Relaxed point defects in La3N30Ti20 (P2/m)

Each is one defect in a periodic cell, named by the atoms that it adds and removes. Nearby atoms may have rearranged, and its site needn't be the most stable one. Unless it was free, the lattice is the bulk crystal's, which may come from another functional.

One interstitial H atom (HLa6N60Ti40), relaxed in r2SCAN with the lattice free:
107
Lattice="0.034 -15.0148 -8.4008 5.1333 15.0148 16.8078 -0.1359 30.0297 33.6032" pbc="T T T"
N 0.018 -9.01 -4.211
N 0.922 -7.511 -1.942
N 1.668 -3.008 1.933
Ti 0.856 -4.533 2.857
Ti 0.838 -1.545 2.952
Ti 0.838 1.539 2.952
N -0.016 -3.019 4.188
N 2.576 -1.516 4.196
N -0.011 -0.003 4.187
N -0.016 3.012 4.188
Ti 1.733 2.999 5.534
Ti 1.707 -0.003 5.642
N 3.446 -0.003 6.4
N 0.82 -1.553 6.469
N 0.82 1.546 6.469
N 0.823 4.464 6.466
La -0.028 2.914 8.394
N 1.645 3.007 10.333
N 4.303 4.472 10.33
N 1.709 6.046 10.325
N 1.709 8.964 10.322
Ti 3.392 3.012 11.277
Ti 0.814 4.507 11.26
Ti 3.421 5.994 11.277
Ti 0.802 7.497 11.267
Ti 3.424 9.021 11.271
N 2.55 4.509 12.598
N 2.549 7.504 12.595
N -0.05 9.003 12.591
N 2.549 10.498 12.594
Ti 1.673 5.989 13.919
Ti 4.292 7.505 13.924
Ti 1.673 9.019 13.917
Ti 4.279 10.5 13.925
Ti 1.699 12.009 13.935
N 3.386 6.046 14.866
N 0.854 7.505 14.859
N 3.387 8.961 14.865
N 0.789 10.544 14.867
N 3.45 11.996 14.864
La 2.531 7.507 16.794
La 5.102 12.045 16.804
La -0.062 12.094 16.795
N 4.269 10.536 18.731
N 1.611 12.001 18.733
N 4.282 13.455 18.736
N 4.282 16.568 18.736
N 1.658 15.011 18.81
Ti 3.399 15.011 19.556
Ti 0.78 10.501 19.661
Ti 3.358 11.996 19.678
Ti 0.828 13.532 19.723
Ti 0.828 16.491 19.723
N 2.508 13.491 21.004
N 2.508 16.532 21.004
Ti 4.215 13.536 22.296
Ti 4.215 16.487 22.296
Ti 1.658 18.013 22.333
Ti 4.241 19.525 22.34
Ti 1.636 15.011 22.448
N 3.375 15.011 23.204
N 0.753 13.464 23.282
N 0.753 16.559 23.282
N 3.421 18.024 23.266
N 0.752 19.484 23.268
N 1.566 18.016 27.136
N 4.236 19.472 27.129
N 1.641 21.058 27.124
N 4.174 22.516 27.131
N 1.641 23.977 27.127
Ti 3.333 18.011 28.08
Ti 0.754 19.541 28.059
Ti 3.356 21.002 28.072
Ti 0.734 22.525 28.069
Ti 3.353 24.029 28.078
N 2.481 19.525 29.396
N 5.081 21.024 29.397
N 2.481 22.519 29.396
N 2.482 25.514 29.399
Ti 1.605 21.003 30.719
Ti 4.224 22.518 30.726
Ti 1.605 24.034 30.72
Ti 4.207 25.513 30.741
Ti 1.624 27.024 30.733
N 3.319 21.062 31.667
N 3.318 23.977 31.668
N 0.719 25.554 31.669
N 3.387 27.014 31.667
La 2.463 22.516 33.596
H 1.65 30.026 34.522
N 4.202 25.565 35.529
N 4.207 28.495 35.542
N 1.586 30.026 35.54
N 4.207 31.558 35.542
Ti 3.39 30.026 36.398
Ti 3.299 27.027 36.48
N 5.045 26.996 37.806
N 5.035 30.026 37.804
N 2.44 31.539 37.799
N 5.045 33.056 37.806
Ti 4.151 28.549 39.101
Ti 4.151 31.503 39.101
Ti 4.177 34.538 39.127
N 3.349 33.042 40.067
La 5 32.993 42.006
N 4.106 37.536 43.933
N 5.013 39.029 46.199
